Relaxed structures from a DFT study of SeEt2 adsorbed on α-cristobalite SiO2(101) with 4.9 single silanols per nm²

They can include metastable forms and reference structures, such as a clean host or a free molecule. Learned potentials proposed many of the starting structures, and made any amorphous part.

A slab (C4H26O64SeSi32), relaxed in r2SCAN+rVV10 with the first 40 atoms held:
127
Lattice="12.8567 0 0 -2.0524 12.6918 0 0 0 29" pbc="T T F"
H 7.08 2.814 5
H 3.353 5.987 5
H -0.375 9.16 5
H 8.755 12.333 5
H 1.73 0.184 5.474
H 10.859 3.357 5.474
H 7.132 6.53 5.474
H 3.405 9.703 5.474
O 5.86 1.102 6.332
O 2.133 4.275 6.332
O 11.262 7.448 6.332
O 7.535 10.621 6.332
Si 6.589 2.542 6.355
Si 2.862 5.715 6.355
Si -0.866 8.888 6.355
Si 8.264 12.061 6.355
Si 2.254 0.294 6.843
O 9.267 0.518 6.773
Si 11.383 3.467 6.843
O 5.539 3.691 6.773
Si 7.656 6.64 6.843
O 1.812 6.864 6.773
Si 3.929 9.813 6.843
O 10.941 10.037 6.773
O 0 2.816 6.898
O 9.129 5.989 6.898
O 5.402 9.162 6.898
O 1.675 12.335 6.898
Si 5.232 0.017 7.345
O 2.383 1.84 7.29
Si 1.505 3.19 7.345
O 11.512 5.013 7.29
Si 10.634 6.363 7.345
O 7.785 8.186 7.29
Si 6.907 9.536 7.345
O 4.058 11.358 7.29
O 7.806 2.577 7.414
O 4.078 5.75 7.414
O 0.351 8.923 7.414
O 9.48 12.096 7.414
Si 1.648 8.065 7.847
Si 9.105 1.718 7.854
O 10.407 2.674 7.864
Si 5.376 4.893 7.854
O 6.681 5.845 7.865
O 2.954 9.016 7.866
Si 10.782 11.239 7.851
O -0.774 12.195 7.862
O 5.267 0.655 8.825
O 1.539 3.834 8.822
O 10.634 6.994 8.831
O 6.941 10.155 8.832
O 1.419 7.492 9.34
O 8.915 1.141 9.352
O 5.164 4.337 9.357
O 10.609 10.672 9.352
O 0.064 2.165 10.208
O 1.796 11.642 10.225
Si 4.608 0.382 10.265
Si 0.86 3.574 10.256
O 9.205 5.347 10.294
Si 9.987 6.766 10.291
O 5.502 8.486 10.268
Si 6.289 9.903 10.283
O 3.567 1.569 10.605
O -0.154 4.779 10.598
O 8.986 7.98 10.645
O 5.264 11.114 10.596
Si 9.389 1.348 10.889
Si 5.646 4.515 10.894
Si 1.93 7.668 10.862
Si 11.093 10.894 10.883
O 3.395 7.024 11.039
O 10.867 0.744 11.126
O 7.117 3.894 11.093
O -0.294 10.277 11.13
O 9.495 2.912 11.269
O 5.747 6.066 11.336
O 2.065 9.224 11.28
O -1.643 12.463 11.254
O 5.761 0.403 11.399
Si 12.41 1.134 11.357
O 2.017 3.567 11.39
Si 8.652 4.285 11.395
O 11.174 6.776 11.39
Si 4.919 7.456 11.376
O 7.439 9.928 11.415
Si 1.258 10.621 11.37
Si 3.337 2.7 11.741
Si 5.035 12.23 11.747
O 8.349 0.546 11.836
O 4.605 3.698 11.832
Si -0.381 5.896 11.75
O 0.902 6.884 11.839
Si 8.792 9.114 11.797
O 10.042 10.135 11.836
O -0.224 1.844 12.811
O 5.084 8.221 12.797
O 1.494 11.314 12.829
O 8.765 4.92 12.882
H 0.674 1.776 13.164
O 2.998 1.981 13.166
H 9.646 5.111 13.224
O -0.685 5.172 13.174
H 2.406 11.282 13.155
O 4.695 11.485 13.157
H 3.344 1.091 13.3
H -0.451 4.24 13.257
O 8.692 8.472 13.275
H 5.079 10.607 13.274
H 7.991 7.835 13.436
H 2.561 5.548 13.494
H 4.704 7.779 13.6
H 1.833 8.041 13.996
H 3.809 4.63 14.343
C 2.923 5.251 14.48
H 1.56 3.624 14.786
C 2.048 8.043 15.064
H 3.215 9.87 15.063
C 1.861 4.544 15.296
H 0.973 5.163 15.424
Se 3.605 6.875 15.353
H 1.499 10.089 15.416
H 1.204 7.599 15.591
C 2.357 9.434 15.58
H 2.239 4.27 16.281
H 2.58 9.424 16.648

A slab (C4H26O64SeSi32), relaxed in r2SCAN+rVV10 with the first 40 atoms held:
127
Lattice="12.8567 0 0 -2.0524 12.6918 0 0 0 29" pbc="T T F"
H 7.08 2.814 5
H 3.353 5.987 5
H -0.375 9.16 5
H 8.755 12.333 5
H 1.73 0.184 5.474
H 10.859 3.357 5.474
H 7.132 6.53 5.474
H 3.405 9.703 5.474
O 5.86 1.102 6.332
O 2.133 4.275 6.332
O 11.262 7.448 6.332
O 7.535 10.621 6.332
Si 6.589 2.542 6.355
Si 2.862 5.715 6.355
Si -0.866 8.888 6.355
Si 8.264 12.061 6.355
Si 2.254 0.294 6.843
O 9.267 0.518 6.773
Si 11.383 3.467 6.843
O 5.539 3.691 6.773
Si 7.656 6.64 6.843
O 1.812 6.864 6.773
Si 3.929 9.813 6.843
O 10.941 10.037 6.773
O 0 2.816 6.898
O 9.129 5.989 6.898
O 5.402 9.162 6.898
O 1.675 12.335 6.898
Si 5.232 0.017 7.345
O 2.383 1.84 7.29
Si 1.505 3.19 7.345
O 11.512 5.013 7.29
Si 10.634 6.363 7.345
O 7.785 8.186 7.29
Si 6.907 9.536 7.345
O 4.058 11.358 7.29
O 7.806 2.577 7.414
O 4.078 5.75 7.414
O 0.351 8.923 7.414
O 9.48 12.096 7.414
Si 1.646 8.065 7.849
Si 9.105 1.718 7.855
O 10.408 2.673 7.864
Si 5.376 4.894 7.856
O 6.682 5.844 7.864
O 2.954 9.014 7.866
Si 10.782 11.239 7.852
O -0.774 12.195 7.862
O 5.268 0.653 8.825
O 1.541 3.829 8.824
O 10.646 6.995 8.829
O 6.943 10.15 8.835
O 1.399 7.493 9.338
O 8.908 1.153 9.357
O 5.17 4.355 9.368
O 10.605 10.678 9.355
O 0.061 2.158 10.206
O 1.779 11.648 10.225
Si 4.603 0.38 10.263
Si 0.857 3.567 10.254
O 9.189 5.332 10.251
Si 9.978 6.75 10.273
O 5.487 8.482 10.255
Si 6.286 9.893 10.285
O 3.572 1.58 10.592
O -0.161 4.771 10.588
O 8.972 7.96 10.618
O 5.268 11.109 10.599
Si 9.373 1.352 10.898
Si 5.626 4.539 10.912
Si 1.902 7.67 10.864
Si 11.075 10.893 10.891
O 3.368 7.02 11.022
O 10.853 0.759 11.134
O 7.101 3.933 11.141
O -0.31 10.284 11.142
O 9.469 2.917 11.292
O 2.044 9.226 11.274
O -1.668 12.46 11.274
O 5.756 0.397 11.395
Si 12.399 1.139 11.362
O 2.007 3.559 11.394
Si 8.647 4.303 11.387
O 5.714 6.087 11.375
O 11.144 6.746 11.394
Si 4.88 7.479 11.376
O 7.433 9.902 11.422
Si 1.245 10.626 11.374
Si 3.331 2.694 11.742
Si -0.396 5.881 11.745
O 8.335 0.545 11.841
O 4.585 3.712 11.842
O 0.87 6.886 11.835
Si 8.784 9.079 11.786
O 10.017 10.123 11.829
Si 5.026 12.221 11.752
O -0.235 1.866 12.81
O 5 8.284 12.776
O 1.491 11.326 12.827
O 8.829 4.995 12.852
H 0.659 1.789 13.172
O 3.001 1.953 13.155
H -0.484 4.195 13.211
O -0.701 5.135 13.16
H 9.736 5.067 13.179
O 8.687 8.382 13.24
H 2.399 11.281 13.159
O 4.685 11.476 13.158
H 3.319 1.048 13.262
H 8.399 7.464 13.274
H 5.018 10.574 13.257
H 2.944 5.354 13.505
H 4.621 7.867 13.592
H 5.508 5.311 13.994
H 1.721 6.285 14.364
C 2.563 5.606 14.497
H 1.401 3.82 14.772
H 6.858 7.22 14.983
C 5.495 5.537 15.06
C 2.176 4.382 15.3
H 7.63 5.654 15.267
H 3.02 3.707 15.441
Se 3.938 6.698 15.381
C 6.752 6.262 15.497
H 5.344 4.613 15.616
H 1.786 4.663 16.278
H 6.746 6.458 16.57

A slab (C4H26O64SeSi32), relaxed in r2SCAN+rVV10 with the first 40 atoms held:
127
Lattice="12.8567 0 0 -2.0524 12.6918 0 0 0 29" pbc="T T F"
H 7.08 2.814 5
H 3.353 5.987 5
H -0.375 9.16 5
H 8.755 12.333 5
H 1.73 0.184 5.474
H 10.859 3.357 5.474
H 7.132 6.53 5.474
H 3.405 9.703 5.474
O 5.86 1.102 6.332
O 2.133 4.275 6.332
O 11.262 7.448 6.332
O 7.535 10.621 6.332
Si 6.589 2.542 6.355
Si 2.862 5.715 6.355
Si -0.866 8.888 6.355
Si 8.264 12.061 6.355
Si 2.254 0.294 6.843
O 9.267 0.518 6.773
Si 11.383 3.467 6.843
O 5.539 3.691 6.773
Si 7.656 6.64 6.843
O 1.812 6.864 6.773
Si 3.929 9.813 6.843
O 10.941 10.037 6.773
O 0 2.816 6.898
O 9.129 5.989 6.898
O 5.402 9.162 6.898
O 1.675 12.335 6.898
Si 5.232 0.017 7.345
O 2.383 1.84 7.29
Si 1.505 3.19 7.345
O 11.512 5.013 7.29
Si 10.634 6.363 7.345
O 7.785 8.186 7.29
Si 6.907 9.536 7.345
O 4.058 11.358 7.29
O 7.806 2.577 7.414
O 4.078 5.75 7.414
O 0.351 8.923 7.414
O 9.48 12.096 7.414
Si 10.778 11.238 7.848
Si 9.107 1.721 7.852
O 10.409 2.676 7.863
Si 5.377 4.891 7.854
O 6.68 5.846 7.863
Si 1.648 8.066 7.853
O 2.954 9.017 7.865
O -0.774 12.191 7.866
O 5.261 0.641 8.83
O 1.538 3.834 8.822
O 10.671 7.008 8.82
O 6.906 10.156 8.838
O 10.565 10.655 9.339
O 8.937 1.159 9.357
O 5.183 4.315 9.351
O 1.429 7.512 9.355
O 0.112 2.133 10.219
O 9.184 5.342 10.198
Si 9.982 6.75 10.248
Si 4.609 0.385 10.28
Si 0.873 3.562 10.259
O 5.462 8.525 10.312
Si 6.26 9.935 10.301
O 1.78 11.653 10.262
O 3.578 1.589 10.598
O -0.17 4.748 10.598
O 8.97 7.96 10.58
O 5.271 11.162 10.65
Si 9.415 1.385 10.889
Si 5.654 4.522 10.889
Si 1.908 7.684 10.893
Si 11.06 10.845 10.865
O 10.885 0.771 11.145
O 7.133 3.92 11.123
O 3.375 7.053 11.087
O -0.328 10.216 11.079
O 9.532 2.954 11.261
O 5.757 6.085 11.271
O 2.017 9.234 11.34
O -1.667 12.407 11.26
O 5.765 0.42 11.405
Si 12.44 1.112 11.367
O 2.027 3.582 11.392
Si 8.674 4.317 11.352
O 11.133 6.743 11.387
Si 4.905 7.454 11.401
O 7.44 9.93 11.409
Si 1.206 10.633 11.387
Si 3.349 2.713 11.743
Si -0.405 5.875 11.736
O 8.368 0.621 11.843
O 4.615 3.714 11.833
O 0.86 6.875 11.828
Si 8.757 9.059 11.752
O 10.026 10.065 11.836
Si 5.061 12.298 11.797
O -0.162 1.798 12.827
O 8.888 5.044 12.801
O 1.425 11.412 12.793
O 4.99 8.073 12.896
H 0.76 1.788 13.127
O 2.994 1.976 13.155
H 9.784 4.99 13.162
O -0.747 5.152 13.158
H 8.636 7.351 13.188
H 5.852 8.334 13.238
O 8.503 8.307 13.17
H 3.39 1.107 13.293
H -0.415 4.255 13.286
O 4.934 11.661 13.276
H 4.133 11.166 13.468
H -0.62 8.887 13.608
H 1.024 11.082 13.639
H -1.593 11.548 13.701
H 1.659 8.271 14.469
H 0.593 6.873 14.604
C -0.446 8.755 14.678
H 9.694 9.932 14.844
C -1.683 11.513 14.785
H 9.03 11.56 14.824
C 0.765 7.887 14.965
H -1.349 8.35 15.133
C 9.841 10.943 15.221
H -1.53 12.524 15.165
Se -0.125 10.529 15.47
H 0.967 7.835 16.036
H 9.755 10.924 16.308

A slab (C4H26O64SeSi32), relaxed in r2SCAN+rVV10 with the first 40 atoms held:
127
Lattice="12.8567 0 0 -2.0524 12.6918 0 0 0 29" pbc="T T F"
H 7.08 2.814 5
H 3.353 5.987 5
H -0.375 9.16 5
H 8.755 12.333 5
H 1.73 0.184 5.474
H 10.859 3.357 5.474
H 7.132 6.53 5.474
H 3.405 9.703 5.474
O 5.86 1.102 6.332
O 2.133 4.275 6.332
O 11.262 7.448 6.332
O 7.535 10.621 6.332
Si 6.589 2.542 6.355
Si 2.862 5.715 6.355
Si -0.866 8.888 6.355
Si 8.264 12.061 6.355
Si 2.254 0.294 6.843
O 9.267 0.518 6.773
Si 11.383 3.467 6.843
O 5.539 3.691 6.773
Si 7.656 6.64 6.843
O 1.812 6.864 6.773
Si 3.929 9.813 6.843
O 10.941 10.037 6.773
O 0 2.816 6.898
O 9.129 5.989 6.898
O 5.402 9.162 6.898
O 1.675 12.335 6.898
Si 5.232 0.017 7.345
O 2.383 1.84 7.29
Si 1.505 3.19 7.345
O 11.512 5.013 7.29
Si 10.634 6.363 7.345
O 7.785 8.186 7.29
Si 6.907 9.536 7.345
O 4.058 11.358 7.29
O 7.806 2.577 7.414
O 4.078 5.75 7.414
O 0.351 8.923 7.414
O 9.48 12.096 7.414
Si 9.105 1.719 7.854
O 10.408 2.674 7.864
Si 5.377 4.892 7.853
O 6.68 5.847 7.863
Si 1.651 8.063 7.854
O 2.951 9.021 7.862
Si 10.78 11.239 7.853
O -0.775 12.194 7.863
O 5.245 0.664 8.822
O 1.526 3.831 8.823
O 10.648 7 8.827
O 6.925 10.182 8.822
O 1.468 7.471 9.345
O 8.912 1.151 9.356
O 5.186 4.326 9.356
O 10.586 10.676 9.357
O 0.045 2.183 10.233
O 9.161 5.363 10.246
O 5.445 8.541 10.238
O 1.691 11.74 10.244
Si 4.56 0.446 10.261
Si 0.832 3.599 10.254
Si 9.963 6.771 10.264
Si 6.24 9.952 10.26
O 3.562 1.674 10.585
O -0.192 4.807 10.566
O 8.96 7.994 10.589
O 5.229 11.168 10.584
Si 9.364 1.371 10.897
Si 5.64 4.555 10.895
Si 1.919 7.719 10.886
Si 11.042 10.896 10.897
O 10.837 0.772 11.162
O 7.105 3.939 11.165
O 3.391 7.122 11.162
O 2.029 9.3 11.176
O -0.346 10.291 11.163
O 9.478 2.939 11.265
O 5.764 6.122 11.257
O -1.702 12.462 11.274
O 5.719 0.453 11.391
Si 12.385 1.153 11.382
O 1.98 3.63 11.397
Si 8.653 4.32 11.387
O 11.116 6.78 11.401
Si 4.939 7.504 11.385
O 7.396 9.968 11.392
Si 1.207 10.669 11.369
Si 3.313 2.78 11.743
Si -0.408 5.92 11.726
Si 8.721 9.108 11.743
Si 4.986 12.276 11.744
O 8.307 0.586 11.838
O 4.573 3.789 11.841
O 0.854 6.923 11.81
O 9.985 10.111 11.838
O -0.232 1.858 12.835
O 8.892 5.005 12.848
O 5.193 8.188 12.842
O 1.46 11.326 12.84
O -0.72 5.167 13.14
H 0.675 1.815 13.169
O 2.965 2.047 13.156
H -0.407 4.258 13.231
H 9.796 4.955 13.187
H 6.102 8.145 13.171
O 8.377 8.377 13.158
H 2.365 11.248 13.177
O 4.629 11.544 13.152
H 3.389 1.202 13.341
H 8.764 7.511 13.321
H 4.979 10.662 13.32
H 3.004 5.791 13.389
H -0.588 8.941 13.436
C 3.083 5.73 14.476
H -0.801 7.53 14.476
C -0.705 8.617 14.471
Se 2.219 8.463 14.711
H 2.99 4.679 14.763
H 4.081 6.066 14.76
H 1.014 6.263 14.786
H 11.213 9.034 14.849
C 2 6.556 15.143
C 0.458 9.079 15.328
H 0.547 10.166 15.316
H 2.03 6.461 16.229
H 0.352 8.762 16.366

The free adsorbate (C4H10Se), relaxed in r2SCAN+rVV10:
15
C4H10Se
Se 1.349 0.056 0.239
C 0.068 2.598 0.442
C -0.236 1.185 -0.018
H 0.334 2.62 1.5
H 0.894 3.029 -0.123
H -0.807 3.238 0.305
H -0.483 1.157 -1.08
H -1.06 0.755 0.549
C -0.435 -2.264 0.149
C 0.66 -1.562 -0.629
H -0.761 -3.165 -0.377
H -0.086 -2.553 1.141
H -1.309 -1.623 0.276
H 0.33 -1.274 -1.628
H 1.539 -2.198 -0.744
